Relaxed surfaces of W10Mo3TaAs (P4/nmm)

Miller indices refer to the conventional cell with roughly a = 3.2 Å, c = 47.2 Å. A slab's termination, or an adsorbate's site, needn't be the most stable one. Unless it was free, the lattice is the bulk crystal's, which may come from another functional.

A (001) slab (2 As, 6 Mo, 2 Ta and 20 W atoms), relaxed in r2SCAN:
30
Lattice="3.1915 0 0 0 3.1915 0 0 0 59.9885" pbc="T T F"
As 0.798 0.798 7.448
Ta 2.394 2.394 8.754
Mo 0.798 0.798 10.35
Mo 2.394 2.394 11.882
W 0.798 0.798 13.461
Mo 2.394 2.394 15.024
W 0.798 0.798 16.601
W 2.394 2.394 18.172
W 0.798 0.798 19.751
W 2.394 2.394 21.327
W 0.798 0.798 22.901
W 2.394 2.394 24.479
W 0.798 0.798 26.052
W 2.394 2.394 27.631
W 0.798 0.798 29.205
W 2.394 2.394 30.784
W 0.798 0.798 32.358
W 2.394 2.394 33.937
W 0.798 0.798 35.509
W 2.394 2.394 37.087
W 0.798 0.798 38.662
W 2.394 2.394 40.237
W 0.798 0.798 41.817
W 2.394 2.394 43.388
Mo 0.798 0.798 44.965
W 2.394 2.394 46.527
Mo 0.798 0.798 48.107
Mo 2.394 2.394 49.639
Ta 0.798 0.798 51.235
As 2.394 2.394 52.54

A (111) slab (10 As, 30 Mo, 10 Ta and 100 W atoms), relaxed in r2SCAN:
150
Lattice="4.5134 0 0 2.2567 47.2698 0 0 0 26.0692" pbc="T T F"
As 4.512 25.553 6.38
Ta 2.255 26.297 7.263
Mo 4.512 27.853 7.572
Mo 2.256 29.266 7.721
W 4.513 30.837 7.831
Mo 2.256 32.342 7.864
W 4.513 33.891 7.944
W 2.256 35.415 8.022
W 4.513 36.953 8.085
W 2.256 38.5 8.164
W 4.513 40.046 8.246
W 2.256 41.593 8.326
W 4.513 43.143 8.405
W 2.256 44.694 8.486
W 4.513 0.521 8.647
W 4.513 46.243 8.565
W 2.257 2.071 8.728
As 4.514 21.386 8.726
W 4.514 3.623 8.809
W 2.257 5.173 8.892
W 4.514 6.722 8.976
W 2.257 8.269 9.056
W 4.513 9.819 9.143
W 2.257 11.358 9.24
W 4.514 12.884 9.327
As 2.255 24.653 9.292
Mo 2.257 14.435 9.409
W 4.514 15.937 9.54
Ta 2.257 20.522 9.487
Ta 4.512 25.872 9.54
Mo 2.258 17.511 9.6
Mo 4.514 18.935 9.605
Mo 2.256 27.48 9.707
Mo 4.512 29.044 9.879
W 2.256 30.591 9.962
Mo 4.513 32.161 10.036
W 2.256 33.71 10.098
W 4.513 35.273 10.187
W 2.256 36.825 10.259
W 4.513 38.379 10.34
W 2.256 39.928 10.418
W 4.513 41.48 10.498
W 2.256 43.029 10.578
W 4.513 44.58 10.66
W 2.256 46.128 10.74
W 2.257 0.409 10.821
W 4.513 1.958 10.902
W 2.257 3.509 10.982
W 4.514 5.058 11.064
W 2.257 6.611 11.147
W 4.514 8.16 11.231
W 2.257 9.715 11.315
W 4.514 11.267 11.407
W 2.257 12.829 11.485
Mo 4.514 14.381 11.588
W 2.258 15.945 11.684
As 2.257 21.922 11.684
Mo 4.514 17.501 11.765
Mo 2.257 19.06 11.774
Ta 4.514 20.698 11.769
As 4.512 24.475 11.842
Ta 2.255 25.668 11.919
Mo 4.512 27.306 12.002
Mo 2.256 28.848 12.087
W 4.513 30.442 12.171
Mo 2.256 32.02 12.259
W 4.513 33.589 12.341
W 2.256 35.147 12.425
W 4.513 36.707 12.507
W 2.256 38.261 12.589
W 4.513 39.812 12.67
W 2.256 41.363 12.752
W 4.513 42.91 12.833
W 2.257 44.463 12.914
W 4.513 46.01 12.994
W 4.514 0.29 13.075
W 2.257 1.837 13.156
W 4.514 3.39 13.237
W 2.257 4.937 13.317
W 4.513 6.488 13.399
W 2.257 8.039 13.48
W 4.514 9.593 13.562
W 2.257 11.153 13.645
W 4.514 12.711 13.728
Mo 2.257 14.28 13.811
W 4.514 15.858 13.899
Mo 2.258 17.452 13.982
Mo 4.515 18.994 14.067
Ta 2.258 20.632 14.151
As 4.515 21.825 14.227
Ta 4.513 25.602 14.3
Mo 2.256 27.24 14.295
Mo 4.513 28.799 14.304
As 2.256 24.378 14.385
W 2.256 30.355 14.385
Mo 4.513 31.919 14.481
W 2.256 33.471 14.584
W 4.513 35.033 14.662
W 2.257 36.585 14.754
W 4.513 38.14 14.838
W 2.257 39.689 14.922
W 4.513 41.242 15.005
W 2.257 42.791 15.087
W 4.514 44.342 15.167
W 2.257 45.891 15.249
W 2.257 0.172 15.33
W 4.514 1.72 15.409
W 2.257 3.271 15.491
W 4.514 4.82 15.571
W 2.257 6.372 15.651
W 4.514 7.921 15.729
W 2.257 9.475 15.81
W 4.514 11.027 15.882
W 2.257 12.59 15.972
Mo 4.514 14.14 16.033
W 2.258 15.709 16.107
Mo 4.514 17.256 16.19
Mo 2.258 18.82 16.362
Ta 4.515 20.428 16.529
Mo 4.513 27.365 16.465
Mo 2.256 28.789 16.469
W 4.513 30.363 16.529
Ta 2.256 25.778 16.582
Mo 2.257 31.865 16.66
W 4.513 33.416 16.743
As 2.258 21.648 16.777
W 2.257 34.942 16.83
W 4.513 36.481 16.927
W 2.257 38.031 17.013
W 4.513 39.579 17.093
W 2.257 41.127 17.177
As 4.513 24.914 17.343
W 4.513 42.677 17.26
W 2.257 44.229 17.341
W 4.514 45.779 17.423
W 4.514 0.057 17.504
W 2.257 1.606 17.583
W 4.514 3.157 17.664
W 2.257 4.707 17.743
W 4.514 6.254 17.823
W 2.257 7.8 17.905
W 4.514 9.347 17.984
W 2.257 10.885 18.048
W 4.514 12.409 18.125
Mo 2.258 13.958 18.205
W 4.514 15.463 18.238
Mo 2.257 17.034 18.348
Mo 4.514 18.447 18.498
Ta 2.258 20.004 18.806
As 4.515 20.747 19.69

A (110) slab (10 As, 30 Mo, 10 Ta and 100 W atoms), relaxed in r2SCAN:
150
Lattice="4.5134 0 0 0 47.2159 0 0 0 23.9269" pbc="T T F"
As 0 21.604 6.505
As 2.257 25.612 6.505
Ta 2.257 20.777 7.304
Ta 0 26.438 7.304
W 0 0.775 7.529
W 2.257 2.326 7.53
W 0 3.88 7.529
W 2.257 5.432 7.531
W 0 6.981 7.533
W 2.257 8.529 7.533
W 0 10.08 7.537
Mo 0 19.201 7.508
Mo 2.257 28.015 7.508
W 2.257 37.135 7.537
W 0 38.687 7.533
W 2.257 40.235 7.533
W 0 41.784 7.531
W 2.257 43.336 7.529
W 0 44.89 7.53
W 2.257 46.441 7.529
W 2.257 11.621 7.553
W 0 13.149 7.557
Mo 2.257 14.7 7.558
W 0 16.205 7.606
Mo 2.257 17.78 7.581
Mo 0 29.436 7.581
W 2.257 31.011 7.606
Mo 0 32.516 7.558
W 2.257 34.067 7.557
W 0 35.595 7.553
As 2.257 22.297 9.419
As 0 24.919 9.419
Ta 0 21.076 9.579
Ta 2.257 26.14 9.579
W 2.257 0.776 9.706
W 0 2.327 9.707
W 2.257 3.88 9.705
W 0 5.431 9.707
W 2.257 6.985 9.708
W 0 8.537 9.711
W 2.257 10.093 9.713
W 0 11.648 9.723
W 2.257 13.211 9.717
Mo 0 14.766 9.738
W 2.257 16.333 9.748
Mo 0 17.889 9.747
Mo 2.257 19.448 9.668
Mo 0 27.768 9.668
Mo 2.257 29.327 9.747
W 0 30.883 9.748
Mo 2.257 32.45 9.738
W 0 34.004 9.717
W 2.257 35.568 9.723
W 0 37.123 9.713
W 2.257 38.679 9.711
W 0 40.23 9.708
W 2.257 41.785 9.707
W 0 43.336 9.705
W 2.257 44.889 9.707
W 0 46.44 9.706
W 0 0.776 11.963
W 2.257 2.325 11.963
W 0 3.88 11.963
W 2.257 5.429 11.963
W 0 6.982 11.963
W 2.257 8.535 11.963
W 0 10.091 11.963
W 2.257 11.653 11.963
W 0 13.213 11.963
Mo 2.257 14.783 11.963
W 0 16.363 11.963
Mo 2.257 17.96 11.963
Mo 0 19.505 11.963
Ta 2.257 21.15 11.963
As 0 22.339 11.963
As 2.257 24.877 11.963
Ta 0 26.066 11.963
Mo 2.257 27.711 11.963
Mo 0 29.256 11.963
W 2.257 30.852 11.963
Mo 0 32.433 11.963
W 2.257 34.002 11.963
W 0 35.563 11.963
W 2.257 37.125 11.963
W 0 38.681 11.963
W 2.257 40.234 11.963
W 0 41.787 11.963
W 2.257 43.336 11.963
W 0 44.891 11.963
W 2.257 46.44 11.963
W 2.257 0.776 14.221
W 0 2.327 14.22
W 2.257 3.88 14.222
W 0 5.431 14.22
W 2.257 6.985 14.219
W 0 8.537 14.216
W 2.257 10.093 14.214
W 0 11.648 14.204
W 2.257 13.211 14.21
Mo 0 14.766 14.189
W 2.257 16.333 14.179
Mo 0 17.889 14.18
Mo 2.257 29.327 14.18
W 0 30.883 14.179
Mo 2.257 32.45 14.189
W 0 34.004 14.21
W 2.257 35.568 14.204
W 0 37.123 14.214
W 2.257 38.679 14.216
W 0 40.23 14.219
W 2.257 41.785 14.22
W 0 43.336 14.222
W 2.257 44.889 14.22
W 0 46.44 14.221
Mo 2.257 19.448 14.259
Ta 0 21.076 14.348
Ta 2.257 26.14 14.348
Mo 0 27.768 14.259
As 2.257 22.297 14.507
As 0 24.919 14.507
W 0 16.205 16.321
Mo 2.257 17.78 16.346
Mo 0 29.436 16.346
W 2.257 31.011 16.321
W 0 0.775 16.398
W 2.257 2.326 16.397
W 0 3.88 16.398
W 2.257 5.432 16.396
W 0 6.981 16.394
W 2.257 8.529 16.394
W 0 10.08 16.39
W 2.257 11.621 16.374
W 0 13.149 16.369
Mo 2.257 14.7 16.369
Mo 0 19.201 16.419
Mo 2.257 28.015 16.419
Mo 0 32.516 16.369
W 2.257 34.067 16.369
W 0 35.595 16.374
W 2.257 37.135 16.39
W 0 38.687 16.394
W 2.257 40.235 16.394
W 0 41.784 16.396
W 2.257 43.336 16.398
W 0 44.89 16.397
W 2.257 46.441 16.398
Ta 2.257 20.777 16.622
Ta 0 26.438 16.622
As 0 21.604 17.422
As 2.257 25.612 17.422

A (112) slab (10 As, 30 Mo, 10 Ta and 100 W atoms), relaxed in r2SCAN:
150
Lattice="4.5134 0 0 0 47.4311 0 0 0 25.9821" pbc="T T F"
As 0 25.746 6.449
Ta 2.257 26.452 7.361
W 0 0.827 7.666
Mo 0 27.996 7.736
W 2.257 2.286 7.773
W 0 3.843 7.9
Mo 2.257 29.401 7.949
W 2.257 5.345 8.033
W 0 30.968 8.128
W 0 6.89 8.187
Mo 2.257 32.468 8.232
W 2.257 8.408 8.343
W 0 34.01 8.38
W 0 9.958 8.508
W 2.257 35.525 8.53
As 0 21.533 8.62
W 2.257 11.488 8.676
W 0 37.059 8.669
W 0 13.016 8.836
W 2.257 38.602 8.83
Mo 2.257 14.559 8.989
W 0 40.154 8.991
W 0 16.053 9.188
W 2.257 41.697 9.153
Mo 2.257 17.624 9.316
Ta 2.257 20.635 9.342
As 2.257 24.717 9.314
W 0 43.255 9.314
Mo 0 19.046 9.386
W 2.257 44.793 9.458
W 2.257 0.415 9.646
Ta 0 25.924 9.614
W 0 46.339 9.562
W 0 2.012 9.872
Mo 2.257 27.525 9.85
W 2.257 3.556 10.037
Mo 0 29.079 10.094
W 0 5.121 10.202
W 2.257 30.622 10.246
W 2.257 6.662 10.358
Mo 0 32.188 10.393
W 0 8.213 10.516
W 2.257 33.735 10.524
W 2.257 9.757 10.673
W 0 35.292 10.689
W 0 11.306 10.836
W 2.257 36.839 10.834
W 2.257 12.859 10.987
W 0 38.388 10.993
W 2.257 39.932 11.149
Mo 0 14.406 11.162
W 2.257 15.958 11.328
W 0 41.475 11.305
Mo 0 17.511 11.479
W 2.257 43.02 11.46
Mo 2.257 19.064 11.561
Ta 0 20.706 11.624
As 2.257 21.929 11.6
W 0 44.558 11.627
As 0 24.426 11.849
W 2.257 46.098 11.777
W 0 0.214 11.934
Ta 2.257 25.614 11.98
W 2.257 1.763 12.097
Mo 0 27.248 12.134
W 0 3.328 12.289
Mo 2.257 28.783 12.29
W 2.257 4.875 12.446
W 0 30.373 12.446
W 0 6.432 12.595
Mo 2.257 31.944 12.608
W 2.257 7.978 12.755
W 0 33.508 12.76
W 0 9.527 12.911
W 2.257 35.061 12.917
W 2.257 11.082 13.065
W 0 36.615 13.071
W 0 12.635 13.222
W 2.257 38.165 13.228
Mo 2.257 14.199 13.374
W 0 39.711 13.387
W 0 15.77 13.536
W 2.257 41.267 13.536
Mo 2.257 17.359 13.692
W 0 42.815 13.693
Mo 0 18.895 13.848
W 2.257 44.379 13.885
Ta 2.257 20.529 14.002
W 0 45.928 14.049
As 0 21.717 14.133
W 2.257 0.044 14.206
W 0 1.584 14.355
As 2.257 24.213 14.382
Ta 0 25.437 14.358
Mo 2.257 27.079 14.421
W 2.257 3.123 14.522
Mo 0 28.631 14.504
W 0 4.667 14.677
W 2.257 30.184 14.654
W 2.257 6.211 14.834
Mo 0 31.737 14.82
W 0 7.755 14.99
W 2.257 33.284 14.995
W 2.257 9.303 15.148
W 0 34.837 15.146
W 0 10.85 15.293
W 2.257 36.386 15.309
W 2.257 12.408 15.458
W 0 37.929 15.466
Mo 0 13.955 15.589
W 2.257 39.48 15.624
W 2.257 15.52 15.737
W 0 41.022 15.78
Mo 0 17.063 15.888
W 2.257 42.586 15.945
Mo 2.257 18.617 16.132
W 0 44.13 16.11
W 2.257 45.728 16.336
Ta 0 20.218 16.368
W 0 47.235 16.42
W 2.257 1.349 16.524
Ta 2.257 25.508 16.64
Mo 0 27.097 16.596
W 0 2.888 16.668
As 2.257 21.425 16.669
Mo 2.257 28.519 16.666
W 2.257 4.445 16.829
W 0 30.09 16.795
W 0 5.989 16.991
Mo 2.257 31.584 16.993
W 0 33.127 17.146
W 2.257 7.541 17.152
W 0 9.084 17.313
W 2.257 34.654 17.306
As 0 24.61 17.362
W 2.257 10.617 17.452
W 0 36.184 17.474
W 0 12.133 17.602
W 2.257 37.734 17.639
Mo 2.257 13.675 17.75
W 0 39.253 17.795
W 0 15.174 17.854
W 2.257 40.797 17.949
Mo 2.257 16.742 18.033
W 0 42.299 18.082
Mo 0 18.147 18.246
W 2.257 43.856 18.209
W 0 45.316 18.316
Ta 2.257 19.691 18.621
As 0 20.396 19.533

A (112) slab (10 As, 30 Mo, 10 Ta and 100 W atoms), relaxed in r2SCAN with the first 64 atoms held:
150
Lattice="4.5134 0 0 0 47.4311 0 0 0 28.1765" pbc="T T F"
As 2.257 21.69 11.741
W 2.257 45.678 11.767
As 0 23.808 11.943
W 0 47.251 11.917
W 2.257 1.386 12.067
Ta 2.257 25.046 12.061
W 0 2.958 12.217
Mo 0 26.712 12.221
W 2.257 4.525 12.367
Mo 2.257 28.218 12.365
W 0 6.096 12.517
W 0 29.793 12.515
W 2.257 7.665 12.667
Mo 2.257 31.343 12.663
W 0 9.231 12.817
W 0 32.918 12.814
W 2.257 10.804 12.967
W 2.257 34.48 12.963
W 0 12.366 13.116
W 0 36.052 13.113
Mo 2.257 13.94 13.267
W 2.257 37.619 13.263
W 0 15.491 13.415
W 0 39.188 13.413
Mo 2.257 17.066 13.565
W 2.257 40.759 13.563
Mo 0 18.571 13.709
W 0 42.326 13.713
Ta 2.257 20.238 13.869
W 2.257 43.897 13.863
As 0 21.476 13.987
W 0 45.464 14.013
As 2.257 23.593 14.189
W 2.257 47.036 14.163
W 0 1.172 14.313
Ta 0 24.831 14.308
W 2.257 2.743 14.463
Mo 2.257 26.498 14.467
W 0 4.31 14.613
Mo 0 28.003 14.611
W 2.257 5.881 14.763
W 2.257 29.578 14.762
W 0 7.45 14.913
Mo 0 31.129 14.91
W 2.257 9.017 15.063
W 2.257 32.703 15.06
W 0 10.589 15.213
W 0 34.265 15.21
W 2.257 12.151 15.363
W 2.257 35.838 15.36
Mo 0 13.725 15.513
W 0 37.404 15.51
W 2.257 15.276 15.661
W 2.257 38.973 15.66
Mo 0 16.851 15.812
W 0 40.544 15.81
Mo 2.257 18.357 15.956
W 2.257 42.111 15.96
Ta 0 20.023 16.115
W 0 43.683 16.11
As 2.257 21.261 16.233
W 2.257 45.249 16.26
As 0 23.379 16.436
W 0 46.822 16.41
As 0 25.273 6.391
Ta 2.257 25.889 7.389
Mo 0 27.414 7.805
Mo 2.257 28.816 8.018
W 0 30.39 8.2
Mo 2.257 31.898 8.303
W 0 33.459 8.451
W 2.257 34.982 8.596
W 0 36.529 8.729
W 2.257 38.079 8.88
W 0 39.636 9.032
W 2.257 41.193 9.186
W 0 42.757 9.334
As 2.257 24.187 9.356
W 2.257 44.326 9.481
W 0 45.894 9.624
Ta 0 25.38 9.731
W 2.257 0.029 9.771
W 0 1.594 9.921
Mo 2.257 26.968 9.915
W 2.257 3.161 10.069
W 0 4.726 10.22
Mo 0 28.528 10.166
W 2.257 30.063 10.308
W 2.257 6.294 10.372
W 0 7.857 10.521
Mo 0 31.627 10.456
W 2.257 33.174 10.584
W 2.257 9.429 10.673
W 0 34.738 10.744
W 0 10.989 10.83
W 2.257 36.297 10.884
W 2.257 12.545 10.981
W 0 37.859 11.034
Mo 0 14.115 11.116
W 2.257 39.421 11.182
W 2.257 15.651 11.307
W 0 40.987 11.333
Mo 0 17.234 11.429
Mo 2.257 18.721 11.531
W 2.257 42.55 11.48
W 0 44.117 11.629
Ta 0 20.332 11.676
W 2.257 0.951 16.548
Ta 2.257 24.737 16.5
Mo 0 26.348 16.645
W 0 2.519 16.696
Mo 2.257 27.835 16.748
W 2.257 4.082 16.844
W 0 29.418 16.87
W 0 5.648 16.995
W 2.257 7.209 17.142
Mo 2.257 30.954 17.06
W 0 32.524 17.196
W 0 8.772 17.293
W 2.257 34.08 17.346
W 2.257 10.331 17.432
W 0 35.64 17.503
W 0 11.895 17.592
Mo 2.257 13.441 17.72
W 2.257 37.212 17.655
W 0 38.775 17.804
W 0 15.006 17.869
Mo 2.257 16.541 18.01
W 2.257 40.343 17.957
W 0 41.908 18.107
Mo 0 18.101 18.261
W 2.257 43.475 18.256
Ta 2.257 19.689 18.445
W 0 45.04 18.406
W 2.257 46.606 18.552
W 0 0.743 18.696
W 2.257 2.311 18.842
As 0 20.882 18.821
W 0 3.876 18.991
W 2.257 5.433 19.144
W 0 6.99 19.297
W 2.257 8.54 19.448
W 0 10.087 19.58
W 2.257 11.61 19.726
Mo 0 13.171 19.874
W 2.257 14.679 19.976
Mo 0 16.253 20.159
Mo 2.257 17.655 20.372
Ta 0 19.18 20.788
As 2.257 19.796 21.785

A (113) slab (10 As, 30 Mo, 10 Ta and 100 W atoms), relaxed in r2SCAN with the first 94 atoms held:
150
Lattice="4.5134 0 0 2.2567 47.6988 0 0 0 30.2352" pbc="T T F"
W 4.513 5.581 11.657
W 4.513 37.354 11.653
W 2.257 7.141 11.881
As 4.513 23.301 11.918
W 2.257 38.915 11.877
W 4.513 8.699 12.104
Ta 2.257 24.531 12.094
W 4.513 40.476 12.101
W 2.257 10.263 12.328
Mo 4.513 26.189 12.332
W 2.257 42.035 12.324
Mo 2.257 27.686 12.547
W 4.513 43.598 12.548
W 4.513 11.816 12.551
Mo 2.257 13.381 12.775
W 4.513 29.252 12.771
W 2.257 45.155 12.772
W 4.513 14.924 12.996
Mo 2.257 30.794 12.992
W 4.513 46.719 12.996
W 4.513 0.578 13.219
Mo 2.257 16.489 13.221
W 4.513 32.36 13.217
W 2.257 2.141 13.443
Mo 4.513 17.987 13.436
W 2.257 33.912 13.439
W 4.513 3.699 13.667
Ta 2.257 19.644 13.673
W 4.513 35.476 13.664
As 4.513 20.875 13.85
W 2.257 5.261 13.891
W 2.257 37.034 13.887
W 4.513 6.821 14.114
W 4.513 38.594 14.111
As 2.257 22.98 14.152
W 2.257 8.379 14.338
Ta 4.513 24.211 14.328
W 2.257 40.156 14.335
W 4.513 9.943 14.562
Mo 2.257 25.868 14.566
W 4.513 41.714 14.558
W 2.257 11.496 14.785
Mo 4.513 27.366 14.78
W 2.257 43.277 14.782
Mo 4.513 13.061 15.009
W 2.257 28.932 15.005
W 4.513 44.835 15.005
W 2.257 14.603 15.23
Mo 4.513 30.474 15.226
W 2.257 46.399 15.23
W 2.257 0.257 15.453
Mo 4.513 16.169 15.455
W 2.257 32.039 15.451
W 4.513 1.82 15.677
Mo 2.257 17.666 15.669
W 4.513 33.592 15.673
W 2.257 3.379 15.901
Ta 4.513 19.324 15.907
W 2.257 35.156 15.897
W 4.513 4.94 16.125
As 2.257 20.554 16.084
W 4.513 36.714 16.121
W 2.257 6.501 16.348
W 2.257 38.274 16.345
As 4.513 22.66 16.386
W 4.513 8.058 16.572
Ta 2.257 23.891 16.562
W 4.513 39.836 16.568
W 2.257 9.622 16.796
Mo 4.513 25.548 16.8
W 2.257 41.394 16.792
W 4.513 11.175 17.019
Mo 2.257 27.045 17.014
W 4.513 42.957 17.016
Mo 2.257 12.741 17.243
W 4.513 28.611 17.239
W 2.257 44.514 17.239
W 4.513 14.283 17.464
Mo 2.257 30.153 17.46
W 4.513 46.078 17.464
Mo 2.257 15.849 17.689
W 4.513 31.719 17.684
W 2.257 47.636 17.687
W 2.257 1.5 17.911
Mo 4.513 17.346 17.903
W 2.257 33.272 17.907
W 4.513 3.058 18.134
Ta 2.257 19.003 18.141
W 4.513 34.836 18.131
As 4.513 20.234 18.317
W 2.257 4.62 18.358
W 2.257 36.393 18.355
W 4.513 6.181 18.582
W 4.513 37.954 18.578
As 4.514 25.037 6.425
Ta 2.257 25.615 7.443
Mo 4.513 27.108 7.948
Mo 2.257 28.496 8.228
W 4.513 30.053 8.483
Mo 2.257 31.554 8.657
W 4.513 33.098 8.88
W 2.257 34.612 9.094
As 2.256 23.833 9.334
W 4.514 36.146 9.295
W 2.256 37.691 9.514
Ta 4.513 25.003 9.746
W 4.514 39.237 9.742
Mo 2.257 26.567 10.038
W 2.257 40.786 9.967
W 4.513 42.343 10.19
Mo 4.513 28.102 10.365
W 2.257 43.903 10.416
W 2.257 29.63 10.582
W 4.514 45.465 10.64
Mo 4.513 31.179 10.802
W 2.256 47.026 10.864
W 2.257 32.718 11.003
W 2.257 0.892 11.091
W 4.513 34.268 11.233
W 4.513 2.46 11.307
W 2.257 35.816 11.444
W 2.257 4.021 11.524
W 2.257 39.514 18.711
W 2.257 7.719 18.791
W 4.513 41.075 18.928
W 4.513 9.267 19.002
W 2.256 42.643 19.144
W 2.257 10.817 19.232
Mo 4.513 12.356 19.434
W 4.514 44.207 19.371
W 2.256 45.768 19.595
W 2.257 13.904 19.653
W 4.513 47.331 19.819
Mo 4.514 15.433 19.87
W 4.514 1.192 20.045
Mo 2.257 16.968 20.198
W 2.257 2.749 20.268
W 4.513 4.298 20.494
Ta 4.514 18.531 20.489
W 2.257 5.843 20.721
W 4.513 7.389 20.941
As 2.257 19.702 20.901
W 2.256 8.923 21.142
W 4.514 10.437 21.355
Mo 2.257 11.981 21.578
W 4.514 13.482 21.752
Mo 2.257 15.038 22.007
Mo 4.514 16.427 22.287
Ta 2.257 17.92 22.792
As 4.513 18.498 23.81

A (113) slab (10 As, 30 Mo, 10 Ta and 100 W atoms), relaxed in r2SCAN:
150
Lattice="4.5134 0 0 2.2567 47.6988 0 0 0 25.8493" pbc="T T F"
As 2.257 24.732 6.511
Ta 4.513 25.394 7.46
W 4.513 39.467 7.642
W 4.513 7.478 7.714
W 2.257 40.92 7.808
W 2.257 8.936 7.879
Mo 2.257 26.914 7.898
W 4.513 42.463 8.003
W 4.513 10.473 8.084
Mo 4.513 28.307 8.183
W 2.257 43.958 8.203
W 2.257 11.947 8.291
W 2.257 29.853 8.447
W 4.513 45.493 8.432
Mo 4.513 13.484 8.517
As 2.257 20.46 8.523
Mo 4.513 31.356 8.632
W 2.257 47.017 8.663
W 2.257 14.941 8.783
W 2.257 0.857 8.905
W 2.257 32.887 8.87
Mo 4.513 16.511 9.003
W 4.513 2.409 9.128
Mo 2.257 17.924 9.139
W 4.513 34.409 9.091
Ta 4.513 19.524 9.183
W 2.257 3.944 9.34
As 4.513 23.569 9.328
W 2.257 35.933 9.283
W 4.513 5.48 9.515
W 4.513 37.464 9.454
W 2.257 38.964 9.595
W 2.257 6.98 9.662
Ta 2.257 24.761 9.683
W 4.513 40.551 9.897
W 4.513 8.574 9.964
Mo 4.513 26.348 9.998
W 2.257 42.085 10.128
W 2.257 10.11 10.204
Mo 2.257 27.888 10.315
W 4.513 11.68 10.44
W 4.513 43.642 10.362
W 4.513 29.418 10.545
W 2.257 45.172 10.586
Mo 2.257 13.212 10.685
Mo 2.257 30.974 10.773
W 4.513 46.717 10.815
W 4.513 14.766 10.93
W 4.513 0.544 11.04
W 4.513 32.508 10.984
Mo 2.257 16.307 11.156
W 2.257 34.055 11.218
W 2.257 2.085 11.262
Mo 4.513 17.858 11.311
W 4.513 35.588 11.443
W 4.513 3.609 11.495
Ta 2.257 19.497 11.455
As 4.513 20.721 11.495
W 2.257 5.143 11.712
W 2.257 37.122 11.657
As 2.257 23.153 11.841
W 4.513 6.682 11.937
W 4.513 38.663 11.876
Ta 4.513 24.332 12.034
W 2.257 40.204 12.11
W 2.257 8.226 12.167
Mo 2.257 25.96 12.269
W 4.513 9.789 12.43
W 4.513 41.757 12.365
Mo 4.513 27.488 12.492
W 2.257 43.301 12.591
W 2.257 11.335 12.66
W 2.257 29.072 12.726
W 4.513 44.849 12.809
Mo 4.513 12.903 12.886
Mo 4.513 30.632 12.963
W 2.257 46.385 13.04
W 2.257 14.463 13.123
W 2.257 32.199 13.189
W 2.257 0.234 13.258
Mo 4.513 16.047 13.357
W 4.513 33.746 13.42
W 4.513 1.777 13.484
Mo 2.257 17.574 13.581
W 2.257 3.331 13.74
W 2.257 35.309 13.683
Ta 4.513 19.203 13.815
W 4.513 36.852 13.913
W 4.513 4.872 13.973
As 2.257 20.381 14.008
W 2.257 38.391 14.137
W 2.257 6.412 14.192
W 4.513 7.947 14.407
As 4.513 22.814 14.354
Ta 2.257 24.037 14.395
W 4.513 39.926 14.354
Mo 4.513 25.677 14.538
W 2.257 9.479 14.632
W 2.257 41.449 14.587
Mo 2.257 27.228 14.693
W 4.513 42.991 14.809
W 4.513 11.026 14.866
W 4.513 28.769 14.919
W 2.257 44.516 15.034
Mo 2.257 12.561 15.076
Mo 2.257 30.323 15.164
W 4.513 14.117 15.304
W 4.513 46.062 15.263
W 4.513 31.854 15.409
Mo 2.257 15.647 15.534
W 2.257 47.592 15.487
W 2.257 33.425 15.646
W 2.257 1.45 15.721
Mo 4.513 17.187 15.851
W 4.513 34.96 15.885
W 4.513 2.984 15.953
Ta 2.257 18.773 16.166
W 2.257 36.555 16.188
W 2.257 4.571 16.254
W 4.513 38.055 16.334
W 4.513 6.07 16.395
As 4.513 19.966 16.522
W 2.257 39.59 16.509
W 2.257 7.601 16.566
Ta 4.513 24.01 16.667
Mo 2.257 25.611 16.71
W 4.513 41.126 16.722
W 4.513 9.126 16.758
Mo 4.513 27.024 16.846
W 2.257 42.677 16.944
W 2.257 10.648 16.979
W 2.257 28.593 17.067
Mo 4.513 12.179 17.218
W 4.513 44.216 17.186
As 2.257 23.075 17.326
Mo 4.513 30.051 17.333
W 2.257 13.682 17.402
W 2.257 45.74 17.417
W 2.257 31.588 17.558
W 4.513 47.276 17.647
Mo 4.513 15.228 17.666
W 4.513 1.072 17.846
W 4.513 33.062 17.765
W 2.257 2.615 18.041
Mo 2.257 16.62 17.951
W 2.257 34.599 17.971
W 4.513 36.057 18.136
W 4.513 4.068 18.207
Ta 4.513 18.141 18.389
As 2.257 18.803 19.339
